Relaxed structures: Li2PbGeSe4

Films of Li2PbGeSe4 with (100) faces were cut to different thicknesses. Each has the bulk's composition, and bare surfaces. Indices refer to the conventional cell of the ordered crystal (I-42m). The in-plane lattice was held at the bulk's, and all atoms relaxed.

The (100) surface of Li2PbGeSe4 (I-42m), 3.4 Å film, relaxed in HSE06 (VASP):
8
Lattice="6.8466 0 0 0 8.1254 0 0 0 15.755" pbc="T T F"
Se 2.094 1.533 6.626
Se 4.753 6.592 6.626
Ge 3.423 0 7.878
Li 0 1.508 7.878
Pb 3.423 4.063 7.878
Li 0 6.618 7.878
Se 4.753 1.533 9.129
Se 2.094 6.592 9.129

The (100) surface of Li2PbGeSe4 (I-42m), 3.4 Å film, relaxed in PBEsol (GPAW):
8
Lattice="6.8699 0 0 0 7.8798 0 0 0 15.755" pbc="T T F"
Se 2.101 1.503 6.588
Se 4.769 6.377 6.588
Ge 3.435 0 7.878
Li 0 1.509 7.878
Pb 3.435 3.94 7.878
Li 0 6.37 7.878
Se 4.769 1.503 9.167
Se 2.101 6.377 9.167

The (100) surface of Li2PbGeSe4 (I-42m), 3.4 Å film, relaxed in r2SCAN (VASP):
8
Lattice="6.8575 0 0 0 8.157 0 0 0 15.755" pbc="T T F"
Se 2.101 1.533 6.614
Se 4.756 6.624 6.614
Ge 3.429 0 7.878
Li 0 1.501 7.878
Pb 3.429 4.078 7.878
Li 0 6.656 7.878
Se 4.756 1.533 9.141
Se 2.101 6.624 9.141

The (100) surface of Li2PbGeSe4 (I-42m), 6.8 Å film, relaxed in HSE06 (VASP):
16
Lattice="6.8466 0 0 0 8.1254 0 0 0 19.1786" pbc="T T F"
Se 2.316 1.663 6.371
Se 4.531 6.463 6.371
Ge 3.423 0 7.57
Pb 3.423 4.063 7.974
Li 0.551 1.607 8.143
Li 6.296 6.519 8.143
Se 4.983 1.226 8.954
Se 1.864 6.899 8.954
Se 1.56 2.836 10.225
Se 5.287 5.289 10.225
Li 3.974 2.456 11.036
Li 2.873 5.669 11.036
Pb 0 0 11.204
Ge 0 4.063 11.608
Se 5.739 2.4 12.807
Se 1.108 5.725 12.807

The (100) surface of Li2PbGeSe4 (I-42m), 6.8 Å film, relaxed in PBEsol (GPAW):
16
Lattice="6.8699 0 0 0 7.8798 0 0 0 19.1786" pbc="T T F"
Se 2.336 1.67 6.313
Se 4.534 6.21 6.313
Ge 3.435 0 7.529
Pb 3.435 3.94 7.979
Li 0.618 1.514 8.157
Li 6.251 6.365 8.157
Se 5.023 1.211 8.91
Se 1.847 6.669 8.91
Se 1.588 2.729 10.268
Se 5.282 5.151 10.268
Li 4.053 2.426 11.021
Li 2.816 5.454 11.021
Pb 0 0 11.2
Ge 0 3.94 11.65
Se 5.771 2.27 12.866
Se 1.099 5.61 12.866

The (100) surface of Li2PbGeSe4 (I-42m), 6.8 Å film, relaxed in r2SCAN (VASP):
16
Lattice="6.8575 0 0 0 8.157 0 0 0 19.1786" pbc="T T F"
Se 2.344 1.675 6.349
Se 4.513 6.482 6.349
Ge 3.429 0 7.556
Pb 3.429 4.078 7.948
Li 0.619 1.559 8.181
Li 6.239 6.598 8.181
Se 5.021 1.197 8.946
Se 1.837 6.96 8.946
Se 1.592 2.881 10.233
Se 5.266 5.276 10.233
Li 4.047 2.519 10.998
Li 2.81 5.638 10.998
Pb 0 0 11.23
Ge 0 4.078 11.623
Se 5.773 2.404 12.829
Se 1.084 5.753 12.829

The (100) surface of Li2PbGeSe4 (I-42m), 10.3 Å film, relaxed in HSE06 (VASP):
24
Lattice="6.8466 0 0 0 8.1254 0 0 0 22.6022" pbc="T T F"
Se 2.351 1.668 6.38
Se 4.496 6.457 6.38
Ge 3.423 0 7.615
Li 0.421 1.565 7.98
Li 6.426 6.56 7.98
Pb 3.423 4.063 8.051
Se 4.932 1.209 9.043
Se 1.914 6.916 9.043
Se 1.401 2.696 10.003
Se 5.445 5.429 10.003
Pb 0 0 11.301
Li 3.423 1.873 11.301
Ge 0 4.063 11.301
Li 3.423 6.252 11.301
Se 5.445 2.696 12.599
Se 1.401 5.429 12.599
Se 1.914 1.209 13.559
Se 4.932 6.916 13.559
Li 6.426 1.565 14.623
Pb 3.423 4.063 14.551
Li 0.421 6.56 14.623
Ge 3.423 0 14.987
Se 4.496 1.668 16.223
Se 2.351 6.457 16.223

The (100) surface of Li2PbGeSe4 (I-42m), 10.3 Å film, relaxed in PBEsol (GPAW):
24
Lattice="6.8699 0 0 0 7.8798 0 0 0 22.6022" pbc="T T F"
Se 2.373 1.666 6.347
Se 4.497 6.214 6.347
Ge 3.435 0 7.614
Li 0.391 1.554 7.919
Li 6.478 6.326 7.919
Pb 3.435 3.94 8.094
Se 4.955 1.206 9.049
Se 1.915 6.674 9.049
Se 1.404 2.567 9.989
Se 5.465 5.313 9.989
Pb 0 0 11.301
Li 3.435 1.793 11.301
Ge 0 3.94 11.301
Li 3.435 6.087 11.301
Se 5.465 2.567 12.613
Se 1.404 5.313 12.613
Se 1.915 1.206 13.553
Se 4.955 6.674 13.553
Pb 3.435 3.94 14.508
Li 6.478 1.554 14.683
Li 0.391 6.326 14.683
Ge 3.435 0 14.988
Se 4.497 1.666 16.255
Se 2.373 6.214 16.255

The (100) surface of Li2PbGeSe4 (I-42m), 10.3 Å film, relaxed in r2SCAN (VASP):
24
Lattice="6.8575 0 0 0 8.157 0 0 0 22.6022" pbc="T T F"
Se 2.37 1.674 6.362
Se 4.488 6.483 6.362
Ge 3.429 0 7.607
Li 0.421 1.57 7.961
Li 6.437 6.587 7.961
Pb 3.429 4.078 8.052
Se 4.946 1.207 9.042
Se 1.912 6.949 9.042
Se 1.405 2.714 9.993
Se 5.452 5.443 9.993
Pb 0 0 11.301
Li 3.429 1.883 11.301
Ge 0 4.078 11.301
Li 3.429 6.274 11.301
Se 5.452 2.714 12.609
Se 1.405 5.443 12.609
Se 1.912 1.207 13.56
Se 4.946 6.949 13.56
Li 6.437 1.57 14.641
Pb 3.429 4.078 14.55
Li 0.421 6.587 14.641
Ge 3.429 0 14.996
Se 4.488 1.674 16.24
Se 2.37 6.483 16.24
